Relaxed surfaces of Mo2Li3CuO8 (R3)

Miller indices refer to the conventional cell with roughly a = 14.4 Å, c = 9.6 Å. A slab's termination, or an adsorbate's site, needn't be the most stable one. Unless it was free, the lattice is the bulk crystal's, which may come from another functional.

A (21-31) slab (6 Cu, 18 Li, 12 Mo and 48 O atoms), relaxed in r2SCAN+U with the first 32 atoms held:
84
Lattice="8.9016 0 0 -0.6881 15.2067 0 0 0 22.6637" pbc="T T F"
Mo 8.251 0.65 8.5
Mo 2.106 9.612 8.515
Li 3.857 12.433 8.836
O 3.608 0.769 8.947
Li 1.03 3.486 8.907
O 0.451 5.365 9.004
O 3.487 10.553 9.138
O 6.625 10.179 9.241
Li 5.233 1.723 9.434
O 0.008 15.155 9.436
O 6.754 0.519 9.461
Li 8.006 8.785 9.484
O 3.956 5.151 9.561
O 0.8 9.703 9.7
Li 3.231 6.913 9.87
Li -0.103 13.242 9.922
Cu 4.884 9.773 10.292
Cu 2.254 0.928 10.392
O 3.951 13.396 10.525
O 1.542 2.753 10.628
O 7.594 7.354 10.712
O 4.724 7.863 10.75
Cu 5.731 14.255 10.732
Li 0.219 6.14 10.781
O 7.138 12.89 10.935
O 1.274 12.557 11.088
O 5.012 2.475 11.211
O 1.851 7.101 11.22
Li 4.454 4.377 11.281
Li 0.942 10.657 11.387
Mo 6.112 7.197 11.667
Mo 2.646 13.474 11.729
O 1.179 6.151 6.242
O 7.024 10.766 6.32
O 2.028 0.331 6.399
O 4.182 15.091 6.547
Cu 7.751 9.167 6.746
Li 5.701 14.074 6.714
Cu 2.077 2.091 6.795
O 7.536 5.083 6.826
O 4.473 5.578 6.772
Cu 2.922 6.65 6.798
O 1.542 10.351 7.032
O 7.289 14.958 7.039
Li 1.037 12.181 7.192
Li 7.131 3.365 7.32
Mo -0.089 6.078 7.46
Mo 2.702 14.998 7.452
O 2.487 3.652 7.6
O 8.24 7.773 7.775
O 5.542 12.586 7.926
O 2.408 13.289 7.869
Mo 4.11 4.36 7.985
Mo 6.889 11.431 7.984
O 8.572 2.369 8.082
O 5.4 3.141 8.056
O 2.652 7.92 8.268
O -0.503 12.289 8.296
O 5.316 10.815 11.913
O 2.092 15.152 12.037
O 0.068 4.73 12.143
Mo 1.444 3.597 12.203
O 5.759 5.5 12.226
Mo 6.819 11.715 12.252
O 2.388 9.731 12.387
O 8.177 10.574 12.441
O 2.975 4.454 12.51
O 5.27 15.19 12.54
Mo 2.093 7.993 12.735
Mo 5.486 1.71 12.761
Li 7.252 4.355 12.796
Li 3.745 10.859 12.956
O 6.375 8.15 13.089
O 3.339 12.758 13.21
O 1.205 2.4 13.436
O 6.796 2.671 13.401
Li 8.034 8.962 13.446
Li 4.104 5.59 13.484
Li 2.489 1.058 13.593
O 3.43 7.289 13.632
O 0.615 7.891 13.663
O 6.507 12.576 13.739
Li 5.026 13.724 13.711
O 4.173 1.753 13.917

A (21-31) slab with CO added as an adsorbate (1 C, 6 Cu, 18 Li, 12 Mo and 49 O atoms), relaxed in r2SCAN+U with the first 26 atoms held:
86
Lattice="8.9016 0 0 -0.6881 15.2067 0 0 0 22.6637" pbc="T T F"
O 1.179 6.151 6.245
O 7.024 10.766 6.322
O 2.028 0.331 6.401
O 4.182 15.091 6.55
Cu 7.751 9.167 6.748
Li 5.701 14.074 6.717
Cu 2.077 2.091 6.797
O 7.536 5.083 6.828
O 4.473 5.578 6.774
Cu 2.922 6.65 6.8
O 1.542 10.351 7.035
O 7.289 14.958 7.042
Li 1.037 12.181 7.194
Li 7.131 3.365 7.322
Mo -0.089 6.078 7.463
Mo 2.702 14.998 7.455
O 2.487 3.652 7.603
O 8.24 7.773 7.777
O 5.542 12.586 7.929
O 2.408 13.289 7.871
Mo 4.11 4.36 7.988
Mo 6.889 11.431 7.986
O 8.572 2.369 8.085
O 5.4 3.141 8.058
O 2.652 7.92 8.27
O -0.503 12.289 8.298
Mo 8.346 0.634 8.493
Mo 2.093 9.612 8.524
O 3.653 0.765 8.936
Li 1.003 3.544 8.93
Li 3.863 12.443 8.87
O 0.471 5.378 9.001
O 3.465 10.57 9.148
O 6.617 10.187 9.245
O 0.185 15.133 9.287
Li 5.284 1.623 9.493
Li 7.979 8.741 9.535
O 3.976 5.152 9.567
O 6.978 0.537 9.658
O 0.781 9.68 9.717
Li 3.187 6.911 9.89
Li -0.018 13.228 9.907
Cu 4.883 9.728 10.23
Cu 2.318 0.975 10.398
O 3.908 13.511 10.457
O 1.545 2.785 10.593
Li 0.194 6.195 10.767
O 7.475 7.286 10.763
O 4.659 7.879 10.809
O 7.18 12.965 10.911
O 4.875 2.431 11.239
Li 4.429 4.316 11.225
O 1.802 7.151 11.191
O 1.326 12.608 11.163
Li 0.963 10.693 11.408
Cu 6.84 14.977 11.436
Mo 2.718 13.562 11.711
Mo 6.023 7.241 11.773
O 5.303 10.876 11.81
O 2.863 0.044 12.052
O 0.024 4.758 12.098
Mo 1.416 3.645 12.161
Mo 6.813 11.745 12.169
O 5.687 5.536 12.32
O 2.387 9.756 12.392
O 8.15 10.583 12.361
O 2.942 4.503 12.461
O 5.858 0 12.636
Mo 2.074 8.021 12.718
C 8.074 15.143 12.728
Mo 5.358 1.729 12.813
Li 7.214 4.386 12.799
Li 3.752 10.909 12.886
O 6.337 8.239 13.157
O 3.411 12.795 13.174
O 1.179 2.48 13.421
O 6.698 2.694 13.381
Li 8.022 9.017 13.445
Li 4.057 5.58 13.492
Li 2.401 1.071 13.646
O 3.41 7.294 13.603
O 0.6 7.93 13.652
O 6.52 12.581 13.675
O -0.243 14.968 13.693
Li 5.005 13.682 13.75
O 4.082 1.822 14

A (21-31) slab with CO added as an adsorbate (1 C, 6 Cu, 18 Li, 12 Mo and 49 O atoms), relaxed in r2SCAN+U with the first 26 atoms held:
86
Lattice="8.9016 0 0 -0.6881 15.2067 0 0 0 22.6637" pbc="T T F"
O 4.173 1.753 6.245
O 6.507 12.576 6.422
O 3.43 7.289 6.529
O 0.615 7.891 6.498
Li 5.026 13.724 6.45
Li 2.489 1.058 6.569
O 1.205 2.4 6.726
Li 4.104 5.59 6.678
Li 8.034 8.962 6.715
O 6.796 2.671 6.761
O 3.339 12.758 6.952
O 6.375 8.15 7.072
Li 3.745 10.859 7.205
Mo 5.486 1.71 7.401
Li 7.252 4.355 7.366
Mo 2.093 7.993 7.427
O 5.27 15.19 7.621
O 2.975 4.454 7.651
O 8.177 10.574 7.72
O 2.388 9.731 7.774
O 5.759 5.5 7.936
Mo 6.819 11.715 7.909
Mo 1.444 3.597 7.958
O 0.068 4.73 8.019
O 2.092 15.152 8.125
O 5.316 10.815 8.248
Mo 2.676 13.488 8.444
Mo 6.078 7.197 8.485
Li 0.942 10.639 8.719
Li 4.439 4.291 8.949
O 1.85 7.109 8.95
O 4.995 2.454 8.952
O 1.329 12.521 9.05
O 7.138 12.904 9.215
Li 0.248 6.151 9.418
O 4.707 7.861 9.422
O 1.564 2.755 9.535
O 7.534 7.26 9.489
Cu 5.777 14.325 9.462
O 3.961 13.477 9.667
Cu 2.323 0.955 9.779
Cu 4.857 9.771 9.889
Li -0.094 13.23 10.191
Li 3.212 6.871 10.286
O 0.74 9.647 10.395
O 3.968 5.083 10.63
O 6.948 0.612 10.66
Li 5.328 1.69 10.7
Li 7.949 8.735 10.694
O 0.125 15.093 10.775
O 3.412 10.615 10.945
O 6.556 10.208 10.965
O 3.725 0.738 11.154
Li 1.103 3.505 11.223
O 0.544 5.361 11.21
Li 3.782 12.473 11.348
Mo 2.056 9.639 11.581
Mo 8.388 0.616 11.716
O -0.552 12.315 11.834
O 2.652 7.966 11.876
O 5.488 3.087 12.084
O 8.735 2.332 12.215
Mo 4.122 4.225 12.182
Mo 6.845 11.47 12.201
O 5.486 12.612 12.277
O 8.298 7.773 12.44
O 2.356 13.377 12.359
O 2.593 3.356 12.489
Mo -0.006 6.081 12.748
Mo 2.663 15.109 12.686
Li 7.2 3.362 12.818
Li 0.992 12.233 12.937
O 1.479 10.392 13.048
O 7.283 14.89 13.122
Cu 3.063 6.683 13.216
O 7.643 5.057 13.392
Cu 7.796 9.199 13.424
Li 5.6 14.151 13.447
O 1.964 0.667 13.484
O 4.396 5.387 13.479
O 4.091 15.203 13.684
Cu 1.379 2.486 13.847
O 1.303 6.126 13.912
O 7.034 10.787 13.851
C 0.829 3.281 15.325
O 0.499 3.78 16.29

A (21-31) slab with CO added as an adsorbate (1 C, 6 Cu, 18 Li, 12 Mo and 49 O atoms), relaxed in r2SCAN+U with the first 26 atoms held:
86
Lattice="8.9016 0 0 -0.6881 15.2067 0 0 0 22.6637" pbc="T T F"
O 4.173 1.753 6.245
O 6.507 12.576 6.422
O 3.43 7.289 6.529
O 0.615 7.891 6.498
Li 5.026 13.724 6.45
Li 2.489 1.058 6.569
O 1.205 2.4 6.726
Li 4.104 5.59 6.678
Li 8.034 8.962 6.715
O 6.796 2.671 6.761
O 3.339 12.758 6.952
O 6.375 8.15 7.072
Li 3.745 10.859 7.205
Mo 5.486 1.71 7.401
Li 7.252 4.355 7.366
Mo 2.093 7.993 7.427
O 5.27 15.19 7.621
O 2.975 4.454 7.651
O 8.177 10.574 7.72
O 2.388 9.731 7.774
O 5.759 5.5 7.936
Mo 6.819 11.715 7.909
Mo 1.444 3.597 7.958
O 0.068 4.73 8.019
O 2.092 15.152 8.125
O 5.316 10.815 8.248
Mo 2.675 13.487 8.444
Mo 6.075 7.197 8.483
Li 0.944 10.64 8.717
Li 4.437 4.29 8.93
O 1.843 7.113 8.949
O 4.982 2.451 8.952
O 1.323 12.523 9.043
O 7.138 12.9 9.219
Li 0.24 6.159 9.398
O 4.699 7.859 9.414
Cu 5.778 14.301 9.44
O 1.576 2.764 9.54
O 7.533 7.254 9.481
O 3.957 13.457 9.671
Cu 2.319 0.94 9.815
Cu 4.948 9.751 9.896
Li -0.097 13.258 10.184
Li 3.202 6.897 10.271
O 0.814 9.618 10.398
O 6.807 0.609 10.643
O 3.922 5.137 10.561
Li 5.235 1.743 10.745
Li 7.967 8.668 10.723
O 0.052 15.14 10.73
O 6.659 10.128 10.93
O 3.485 10.553 10.963
O 3.676 0.712 11.245
Li 0.976 3.558 11.195
O 0.506 5.424 11.178
Li 3.912 12.407 11.334
Mo 2.121 9.59 11.585
Mo 8.283 0.64 11.653
O -0.477 12.296 11.803
O 2.681 7.929 11.874
O 8.608 2.352 12.102
O 5.38 3.239 12.145
Mo 4.042 4.41 12.168
Mo 6.957 11.373 12.182
O 2.468 13.257 12.323
O 5.557 12.463 12.368
O 2.448 3.637 12.52
O 8.229 7.761 12.468
Mo 2.742 14.967 12.748
Mo 0.035 6.122 12.75
Li 7.161 3.417 12.853
Li 1.039 12.225 12.915
O 1.534 10.367 13.111
O 7.269 14.922 13.086
Cu 2.034 2.056 13.295
O 4.306 5.686 13.322
Cu -0.093 9.348 13.333
O 7.754 5.056 13.456
Li 5.712 14.008 13.489
O 7.305 10.573 13.71
O 4.208 15.061 13.677
O 2.039 0.306 13.758
O 1.415 6.242 13.837
Cu 3.113 7.204 13.862
C 3.692 8.433 14.994
O 4.058 9.222 15.726

A (21-31) slab (6 Cu, 18 Li, 12 Mo and 48 O atoms), relaxed in r2SCAN+U with the first 26 atoms held:
84
Lattice="8.9016 0 0 -0.6881 15.2067 0 0 0 22.6637" pbc="T T F"
O 4.173 1.753 6.245
O 6.507 12.576 6.422
O 3.43 7.289 6.529
O 0.615 7.891 6.498
Li 5.026 13.724 6.45
Li 2.489 1.058 6.569
O 1.205 2.4 6.726
Li 4.104 5.59 6.678
Li 8.034 8.962 6.715
O 6.796 2.671 6.761
O 3.339 12.758 6.952
O 6.375 8.15 7.072
Li 3.745 10.859 7.205
Mo 5.486 1.71 7.401
Li 7.252 4.355 7.366
Mo 2.093 7.993 7.427
O 5.27 15.19 7.621
O 2.975 4.454 7.651
O 8.177 10.574 7.72
O 2.388 9.731 7.774
O 5.759 5.5 7.936
Mo 6.819 11.715 7.909
Mo 1.444 3.597 7.958
O 0.068 4.73 8.019
O 2.092 15.152 8.125
O 5.316 10.815 8.248
Mo 2.668 13.486 8.441
Mo 6.074 7.198 8.484
Li 0.939 10.633 8.725
Li 4.451 4.29 8.926
O 1.848 7.106 8.947
O 4.978 2.445 8.954
O 1.319 12.519 9.042
O 7.145 12.896 9.222
Li 0.241 6.165 9.415
O 4.701 7.871 9.411
Cu 5.773 14.29 9.435
O 1.585 2.764 9.541
O 7.53 7.262 9.486
O 3.95 13.466 9.667
Cu 2.328 0.944 9.817
Cu 4.882 9.771 9.889
Li -0.09 13.239 10.193
Li 3.215 6.903 10.273
O 0.739 9.629 10.395
O 6.859 0.606 10.619
O 4.031 5.149 10.583
Li 5.25 1.679 10.722
Li 7.941 8.729 10.691
O 0.083 15.111 10.752
O 3.422 10.58 10.949
O 6.578 10.202 10.956
Li 1.027 3.564 11.204
O 0.507 5.411 11.218
O 3.676 0.682 11.251
Li 3.823 12.419 11.314
Mo 2.059 9.608 11.577
Mo 8.315 0.633 11.656
O -0.523 12.311 11.833
O 2.643 7.935 11.862
O 8.666 2.343 12.107
O 5.448 3.134 12.101
Mo 4.158 4.356 12.161
Mo 6.874 11.463 12.192
O 5.512 12.601 12.254
O 8.189 7.764 12.436
O 2.4 13.25 12.35
O 2.53 3.65 12.512
Li 7.191 3.344 12.848
Mo -0.055 6.102 12.763
Mo 2.689 14.96 12.761
Li 0.996 12.166 12.962
O 1.476 10.332 13.058
O 7.25 14.938 13.091
Cu 2.044 2.089 13.287
Cu 2.975 6.679 13.333
O 7.625 5.044 13.406
O 4.501 5.579 13.377
Cu 7.748 9.198 13.434
Li 5.668 14.074 13.486
O 1.975 0.336 13.734
O 4.133 15.053 13.723
O 7.053 10.815 13.859
O 1.23 6.238 13.956

A (21-31) slab with H2O added as an adsorbate (6 Cu, 2 H, 18 Li, 12 Mo and 49 O atoms), relaxed in r2SCAN+U with the first 26 atoms held:
87
Lattice="8.9016 0 0 -0.6881 15.2067 0 0 0 22.6637" pbc="T T F"
O 4.173 1.753 6.245
O 6.507 12.576 6.422
O 3.43 7.289 6.529
O 0.615 7.891 6.498
Li 5.026 13.724 6.45
Li 2.489 1.058 6.569
O 1.205 2.4 6.726
Li 4.104 5.59 6.678
Li 8.034 8.962 6.715
O 6.796 2.671 6.761
O 3.339 12.758 6.952
O 6.375 8.15 7.072
Li 3.745 10.859 7.205
Mo 5.486 1.71 7.401
Li 7.252 4.355 7.366
Mo 2.093 7.993 7.427
O 5.27 15.19 7.621
O 2.975 4.454 7.651
O 8.177 10.574 7.72
O 2.388 9.731 7.774
O 5.759 5.5 7.936
Mo 6.819 11.715 7.909
Mo 1.444 3.597 7.958
O 0.068 4.73 8.019
O 2.092 15.152 8.125
O 5.316 10.815 8.248
Mo 2.664 13.485 8.441
Mo 6.073 7.198 8.485
Li 0.94 10.645 8.711
Li 4.448 4.296 8.948
O 4.991 2.451 8.953
O 1.849 7.113 8.953
O 1.308 12.523 9.04
O 7.146 12.894 9.221
Li 0.243 6.149 9.391
O 4.706 7.887 9.408
Cu 5.753 14.273 9.433
O 1.574 2.748 9.525
O 7.529 7.262 9.494
O 3.937 13.456 9.678
Cu 2.308 0.933 9.792
Cu 4.835 9.8 9.895
Li -0.097 13.251 10.201
Li 3.231 6.89 10.267
O 0.745 9.656 10.394
O 4.095 5.174 10.626
O 6.881 0.532 10.668
Li 5.307 1.661 10.701
Li 7.951 8.747 10.675
O 0.106 15.107 10.788
O 6.552 10.199 10.97
O 3.404 10.603 10.988
O 3.695 0.721 11.187
Li 1.076 3.43 11.244
O 0.553 5.351 11.186
Li 3.768 12.477 11.369
Mo 2.037 9.631 11.601
Mo 8.338 0.625 11.703
O 8.339 12.316 11.841
O 2.629 7.95 11.893
O 8.61 2.352 12.081
O 5.5 3.086 12.067
Mo 4.161 4.251 12.152
Mo 6.839 11.463 12.205
O 2.66 3.366 12.323
O 5.479 12.602 12.293
O 8.395 7.794 12.431
O 2.342 13.367 12.394
Mo 0.002 6.073 12.708
Mo 2.663 15.096 12.725
Li 7.197 3.364 12.802
Li 0.97 12.237 12.956
Cu 3.173 6.68 13.128
O 1.444 10.385 13.062
O 7.283 14.94 13.153
O 7.581 5.114 13.298
Cu 7.855 9.207 13.419
Li 5.631 14.157 13.443
O 1.981 0.656 13.585
O 4.292 5.275 13.626
O 4.112 15.181 13.689
O 7.038 10.768 13.849
O 1.304 6.008 13.902
Cu 2.094 2.337 14.268
H 1.753 4.683 14.848
H 3.184 4.27 15.125
O 2.275 3.952 15.269

A (21-31) slab with H2O added as an adsorbate (6 Cu, 2 H, 18 Li, 12 Mo and 49 O atoms), relaxed in r2SCAN+U with the first 26 atoms held:
87
Lattice="8.9016 0 0 -0.6881 15.2067 0 0 0 22.6637" pbc="T T F"
O 1.179 6.151 6.245
O 7.024 10.766 6.322
O 2.028 0.331 6.401
O 4.182 15.091 6.55
Cu 7.751 9.167 6.748
Li 5.701 14.074 6.717
Cu 2.077 2.091 6.797
O 7.536 5.083 6.828
O 4.473 5.578 6.774
Cu 2.922 6.65 6.8
O 1.542 10.351 7.035
O 7.289 14.958 7.042
Li 1.037 12.181 7.194
Li 7.131 3.365 7.322
Mo -0.089 6.078 7.463
Mo 2.702 14.998 7.455
O 2.487 3.652 7.603
O 8.24 7.773 7.777
O 5.542 12.586 7.929
O 2.408 13.289 7.871
Mo 4.11 4.36 7.988
Mo 6.889 11.431 7.986
O 8.572 2.369 8.085
O 5.4 3.141 8.058
O 2.652 7.92 8.27
O -0.503 12.289 8.298
Mo 8.284 0.644 8.499
Mo 2.086 9.606 8.527
Li 3.844 12.409 8.833
O 3.635 0.754 8.943
Li 0.994 3.541 8.932
O 0.467 5.378 9.001
O 6.606 10.191 9.248
O 3.458 10.551 9.18
O 0.065 15.137 9.397
O 6.817 0.57 9.518
Li 5.229 1.694 9.471
Li 7.959 8.719 9.526
O 3.976 5.146 9.572
O 0.769 9.649 9.715
Li 3.208 6.917 9.89
Li -0.022 13.247 9.913
Cu 4.9 9.796 10.312
Cu 2.274 0.987 10.362
O 3.994 13.481 10.442
O 1.538 2.789 10.596
Li 0.192 6.157 10.79
O 7.465 7.263 10.767
O 4.665 7.91 10.838
Cu 5.816 14.29 10.786
O 7.218 12.919 10.903
O 1.373 12.502 11.082
O 4.849 2.414 11.245
Li 4.373 4.286 11.25
O 1.821 7.105 11.203
Li 0.987 10.627 11.408
Mo 2.717 13.488 11.673
Mo 6.019 7.227 11.787
O 5.371 10.891 11.926
O 2.116 15.143 11.953
O -0.001 4.706 12.126
Mo 1.382 3.579 12.196
Mo 6.887 11.774 12.241
O 5.662 5.523 12.314
O 2.432 9.719 12.385
O 8.214 10.603 12.443
O 2.91 4.42 12.55
O 5.259 15.199 12.573
Mo 2.111 7.985 12.721
Mo 5.312 1.669 12.81
Li 7.164 4.333 12.814
Li 3.769 10.882 12.935
O 6.368 8.208 13.175
O 3.423 12.783 13.16
O 1.078 2.362 13.394
O 6.556 2.704 13.484
Li 4.055 5.527 13.519
Li 8.053 8.987 13.468
Li 2.201 0.804 13.649
O 3.443 7.259 13.608
O 0.64 7.913 13.661
O 6.659 12.71 13.715
Li 5.047 13.717 13.717
O 3.975 1.597 13.926
H 8.824 0.545 13.998
H 8.2 14.215 14.066
O -0.171 15.015 14.187

A (21-31) slab with H2O added as an adsorbate (6 Cu, 2 H, 18 Li, 12 Mo and 49 O atoms), relaxed in r2SCAN+U with the first 26 atoms held:
87
Lattice="8.9016 0 0 -0.6881 15.2067 0 0 0 22.6637" pbc="T T F"
O 1.179 6.151 6.245
O 7.024 10.766 6.322
O 2.028 0.331 6.401
O 4.182 15.091 6.55
Cu 7.751 9.167 6.748
Li 5.701 14.074 6.717
Cu 2.077 2.091 6.797
O 7.536 5.083 6.828
O 4.473 5.578 6.774
Cu 2.922 6.65 6.8
O 1.542 10.351 7.035
O 7.289 14.958 7.042
Li 1.037 12.181 7.194
Li 7.131 3.365 7.322
Mo -0.089 6.078 7.463
Mo 2.702 14.998 7.455
O 2.487 3.652 7.603
O 8.24 7.773 7.777
O 5.542 12.586 7.929
O 2.408 13.289 7.871
Mo 4.11 4.36 7.988
Mo 6.889 11.431 7.986
O 8.572 2.369 8.085
O 5.4 3.141 8.058
O 2.652 7.92 8.27
O -0.503 12.289 8.298
Mo 8.284 0.643 8.5
Mo 2.089 9.609 8.525
O 3.627 0.757 8.945
Li 0.997 3.532 8.933
Li 3.846 12.428 8.855
O 0.468 5.376 9.001
O 6.605 10.183 9.238
O 3.459 10.563 9.162
O 0.062 15.135 9.402
O 6.814 0.567 9.513
Li 5.232 1.689 9.462
Li 7.969 8.739 9.527
O 3.984 5.15 9.571
O 0.776 9.657 9.716
Li 3.22 6.919 9.881
Li -0.039 13.241 9.933
Cu 4.869 9.804 10.302
Cu 2.279 0.921 10.39
O 3.971 13.516 10.468
O 1.571 2.765 10.59
Li 0.227 6.163 10.782
O 7.501 7.288 10.8
O 4.703 7.905 10.826
Cu 5.813 14.28 10.773
O 7.204 12.91 10.906
O 1.367 12.516 11.114
O 4.939 2.433 11.236
Li 4.42 4.284 11.229
O 1.844 7.116 11.2
Li 0.979 10.639 11.418
Mo 2.705 13.503 11.711
Mo 6.043 7.242 11.793
O 5.345 10.872 11.895
O 2.082 15.156 12.042
O 0.049 4.713 12.112
Mo 1.425 3.579 12.176
Mo 6.862 11.742 12.231
O 5.696 5.537 12.309
O 2.433 9.722 12.376
O 8.199 10.57 12.423
O 2.951 4.433 12.502
O 5.292 15.203 12.567
Mo 2.12 8 12.718
Mo 5.456 1.704 12.791
Li 7.229 4.375 12.789
Li 3.824 10.847 13.137
O 6.362 8.226 13.211
O 3.42 12.806 13.185
O 1.175 2.369 13.396
O 6.746 2.709 13.408
Li 4.062 5.543 13.486
Li 8.074 9.001 13.473
Li 2.465 1.036 13.598
O 3.462 7.279 13.618
O 0.652 7.917 13.664
O 6.592 12.621 13.711
Li 5.076 13.719 13.731
O 4.153 1.718 13.959
H 5.192 9.207 14.146
O 4.623 9.851 14.617
H 4.047 9.288 15.143

A (21-31) slab with H2O added as an adsorbate (6 Cu, 2 H, 18 Li, 12 Mo and 49 O atoms), relaxed in r2SCAN+U with the first 26 atoms held:
87
Lattice="8.9016 0 0 -0.6881 15.2067 0 0 0 22.6637" pbc="T T F"
O 1.179 6.151 6.245
O 7.024 10.766 6.322
O 2.028 0.331 6.401
O 4.182 15.091 6.55
Cu 7.751 9.167 6.748
Li 5.701 14.074 6.717
Cu 2.077 2.091 6.797
O 7.536 5.083 6.828
O 4.473 5.578 6.774
Cu 2.922 6.65 6.8
O 1.542 10.351 7.035
O 7.289 14.958 7.042
Li 1.037 12.181 7.194
Li 7.131 3.365 7.322
Mo -0.089 6.078 7.463
Mo 2.702 14.998 7.455
O 2.487 3.652 7.603
O 8.24 7.773 7.777
O 5.542 12.586 7.929
O 2.408 13.289 7.871
Mo 4.11 4.36 7.988
Mo 6.889 11.431 7.986
O 8.572 2.369 8.085
O 5.4 3.141 8.058
O 2.652 7.92 8.27
O -0.503 12.289 8.298
Mo 8.285 0.644 8.498
Mo 2.088 9.608 8.526
Li 3.843 12.416 8.838
O 3.628 0.751 8.949
Li 1 3.536 8.94
O 0.468 5.375 8.999
O 6.61 10.187 9.242
O 3.46 10.564 9.163
Li 5.231 1.695 9.441
O 0.059 15.134 9.405
O 6.81 0.571 9.51
Li 7.969 8.721 9.539
O 3.981 5.144 9.57
O 0.774 9.665 9.715
Li 3.21 6.912 9.894
Li -0.047 13.239 9.933
Cu 4.885 9.746 10.255
Cu 2.275 0.921 10.391
O 3.967 13.514 10.45
O 1.551 2.755 10.594
Cu 5.818 14.243 10.707
Li 0.204 6.168 10.788
O 7.482 7.276 10.782
O 4.675 7.883 10.824
O 7.211 12.9 10.94
O 1.363 12.537 11.123
O 4.955 2.428 11.233
O 1.82 7.125 11.188
Li 4.44 4.324 11.252
Li 0.986 10.627 11.423
Mo 2.711 13.52 11.701
Mo 6.027 7.217 11.792
O 5.354 10.837 11.867
O 0.047 4.716 12.125
O 2.121 15.181 12.055
Mo 1.427 3.587 12.177
Mo 6.865 11.704 12.238
O 5.713 5.505 12.293
O 2.427 9.724 12.396
O 8.206 10.545 12.431
O 2.946 4.446 12.468
O 5.28 15.178 12.541
Mo 2.128 7.98 12.717
Mo 5.495 1.687 12.763
Li 7.228 4.389 12.806
Li 3.785 10.87 12.911
O 6.37 8.189 13.191
O 3.437 12.786 13.158
O 6.825 2.646 13.344
O 1.217 2.386 13.42
Li 8.071 8.936 13.46
Li 2.513 1.075 13.597
O 3.481 7.255 13.564
Li 4.065 5.474 13.662
O 0.672 7.881 13.68
O 6.557 12.553 13.735
Li 5.085 13.697 13.703
O 4.216 1.765 13.991
H 4.271 3.321 14.823
O 4.351 4.258 15.108
H 4.951 4.266 15.854

A (21-31) slab with H2O added as an adsorbate (6 Cu, 2 H, 18 Li, 12 Mo and 49 O atoms), relaxed in r2SCAN+U with the first 26 atoms held:
87
Lattice="8.9016 0 0 -0.6881 15.2067 0 0 0 22.6637" pbc="T T F"
O 4.173 1.753 6.245
O 6.507 12.576 6.422
O 3.43 7.289 6.529
O 0.615 7.891 6.498
Li 5.026 13.724 6.45
Li 2.489 1.058 6.569
O 1.205 2.4 6.726
Li 4.104 5.59 6.678
Li 8.034 8.962 6.715
O 6.796 2.671 6.761
O 3.339 12.758 6.952
O 6.375 8.15 7.072
Li 3.745 10.859 7.205
Mo 5.486 1.71 7.401
Li 7.252 4.355 7.366
Mo 2.093 7.993 7.427
O 5.27 15.19 7.621
O 2.975 4.454 7.651
O 8.177 10.574 7.72
O 2.388 9.731 7.774
O 5.759 5.5 7.936
Mo 6.819 11.715 7.909
Mo 1.444 3.597 7.958
O 0.068 4.73 8.019
O 2.092 15.152 8.125
O 5.316 10.815 8.248
Mo 2.667 13.485 8.439
Mo 6.072 7.199 8.484
Li 0.936 10.628 8.728
Li 4.452 4.29 8.929
O 1.848 7.102 8.945
O 4.984 2.442 8.958
O 1.316 12.518 9.031
O 7.144 12.903 9.215
Li 0.24 6.168 9.419
O 4.7 7.873 9.409
Cu 5.767 14.29 9.437
O 1.576 2.768 9.544
O 7.526 7.261 9.49
O 3.946 13.464 9.666
Cu 2.311 0.947 9.81
Cu 4.874 9.777 9.893
Li -0.082 13.244 10.176
Li 3.214 6.903 10.271
O 0.731 9.616 10.387
O 4.021 5.145 10.585
O 6.839 0.565 10.68
Li 5.24 1.673 10.731
Li 7.936 8.722 10.704
O 0.066 15.116 10.764
O 6.573 10.177 10.976
O 3.414 10.578 10.954
O 3.655 0.683 11.245
Li 1.009 3.566 11.209
O 0.488 5.417 11.226
Li 3.827 12.408 11.308
Mo 2.048 9.602 11.575
Mo 8.307 0.617 11.695
O -0.508 12.283 11.773
O 2.638 7.929 11.853
O 8.643 2.334 12.12
O 5.435 3.129 12.104
Mo 4.143 4.349 12.163
Mo 6.896 11.464 12.178
O 5.533 12.605 12.225
O 2.395 13.25 12.311
O 2.515 3.64 12.512
O 8.196 7.785 12.465
Mo 2.662 14.948 12.745
Li 7.175 3.358 12.849
Mo -0.066 6.112 12.773
O 1.452 10.3 13.058
Li 0.995 12.178 13.092
O 7.273 14.917 13.148
Cu 2.028 2.08 13.285
Cu 2.963 6.681 13.326
O 7.606 5.059 13.408
O 4.483 5.569 13.381
Li 5.637 14.088 13.424
Cu 7.804 9.25 13.451
O 1.929 0.321 13.712
O 4.104 15.049 13.709
O 7.115 10.877 13.875
O 1.224 6.223 13.963
H -0.033 13.882 14.496
O 0.241 12.971 14.681
H -0.559 12.479 14.9
